Computed properties of La2RhAl4Ge2 (I4/mmm)

The starting structure is a guess, made by putting other elements into another crystal's structure, and relaxing or resizing it with learned potentials.

Our DFT code relaxed the cell in r2SCAN, with our DFT code's soft PAW datasets, plane waves to 500 eV, Gaussian smearing of 0.1 eV. That geometry also served for the hybrid HSE06 (our DFT code). A copy was also relaxed with PBEsol (our DFT code) and the machine-learned potential PET-OMAD-S.

Computing times, on virtual CPUs of a shared AMD EPYC server
Method | k-points | One run
r2SCAN (our DFT code) | 7×7×7 | 60 s on 1 CPU
r2SCAN (VASP) | 7×7×7 | not given
PBEsol (our DFT code) | 7×7×7 | 42 s on 1 CPU
r2SCAN+SOC (our DFT code) | 7×7×7 | 1.9 min on 1 CPU
HSE06 (our DFT code) | 7×7×7 | 1.7 min on 8 CPUs
PET-OMAD-S | n/a | under 1 s on 1 CPU
One run is the wall time to compute the 9-atom cell from scratch, at fixed geometry with those k-points, plus any analysis of its bands, orbitals and charges, which differs between methods.

HSE06 tends to make a metal's bands too wide and its moments too large, so a GGA is often nearer to measurement. The density of states is a broadened average over interpolated bands, and can be 20% or more from the value at the Fermi level itself.

data_La2RhAl4Ge2
_symmetry_space_group_name_H-M 'I4/mmm'
_symmetry_Int_Tables_number 139
_cell_length_a 4.304
_cell_length_b 4.304
_cell_length_c 20.291
_cell_angle_alpha 90
_cell_angle_beta 90
_cell_angle_gamma 90
loop_
_atom_site_label
_atom_site_fract_x
_atom_site_fract_y
_atom_site_fract_z
Al1 0 0.5 0.0651
Ge1 0 0 0.3442
Rh1 0 0 0
La1 0 0 0.1827

Property | Method and value
Formation energy (eV/atom) | r2SCAN gives −0.827, PBEsol gives −0.778, PET-OMAD-S gives −0.793
Volume per atom (Å³) | r2SCAN gives 20.89, PBEsol gives 20.39, PET-OMAD-S gives 20.33
Bulk modulus (GPa) | PBEsol gives 87, PET-OMAD-S gives 82
Density of states at E_F (states/eV per atom) | r2SCAN gives 0.43, HSE06 gives 0.30, PBEsol gives 0.48
Shear modulus (GPa) | PBEsol gives 56, PET-OMAD-S gives 35
Debye temperature from elasticity (K) | PBEsol gives 376, PET-OMAD-S gives 302
Highest phonon at Γ (cm⁻¹) | PBEsol gives 364, PET-OMAD-S gives 358

It has no band gap in r2SCAN. It has none in HSE06 either.

At 0 K, PBEsol finds no imaginary vibration at the zone centre.